Relaxed structures from a DFT study of perovskite PbTiO3; (001) film at +3% biaxial strain

They can include metastable forms, forms that only their symmetry keeps from distorting, and reference structures, such as a clean host or a free molecule. Many lattices were held, and may come from another functional. Learned potentials proposed many of the starting structures, and made any amorphous part.

A crystal, started in the perovskite structure (PbTiO3), loosely relaxed in PBEsol while clamped as a (001) film:
{"group": "Amm2", "cell": {"a": 3.798, "b": 5.813, "c": 5.813}, "sites": [["O", "2a", 0, 0, 0.5407], ["O", "4e", 0.5, 0.2484, 0.2811], ["Pb", "2a", 0, 0, 0.9521], ["Ti", "2b", 0.5, 0, 0.4742]]}

A crystal, started in the perovskite structure (PbTiO3), relaxed in PBEsol while clamped as a (001) film:
{"group": "Pmc2_1", "cell": {"a": 3.797, "b": 5.813, "c": 5.813}, "sites": [["O", "2a", 0, 0.0114, 0.7777], ["O", "2a", 0, 0.4933, 0.2658], ["O", "2b", 0.5, 0.246, 0.0315], ["Pb", "2b", 0.5, 0.2174, 0.4449], ["Ti", "2a", 0, 0.2696, 0.9659]]}

A crystal, started in the perovskite structure (PbTiO3), relaxed in r2SCAN+rVV10 while clamped as a (001) film:
{"group": "Pmc2_1", "cell": {"a": 3.81, "b": 5.806, "c": 5.806}, "sites": [["O", "2a", 0, 0.0063, 0.7761], ["O", "2a", 0, 0.4974, 0.2676], ["O", "2b", 0.5, 0.2473, 0.0313], ["Pb", "2b", 0.5, 0.2309, 0.4448], ["Ti", "2a", 0, 0.2614, 0.9661]]}

A crystal, started in the perovskite structure (PbTiO3), relaxed in LDA while clamped as a (001) film:
{"group": "Amm2", "cell": {"a": 3.787, "b": 5.714, "c": 5.714}, "sites": [["O", "2b", 0.5, 0, 0.5342], ["O", "4d", 0, 0.2493, 0.7744], ["Pb", "2b", 0.5, 0, 0.9523], ["Ti", "2a", 0, 0, 0.4736]]}
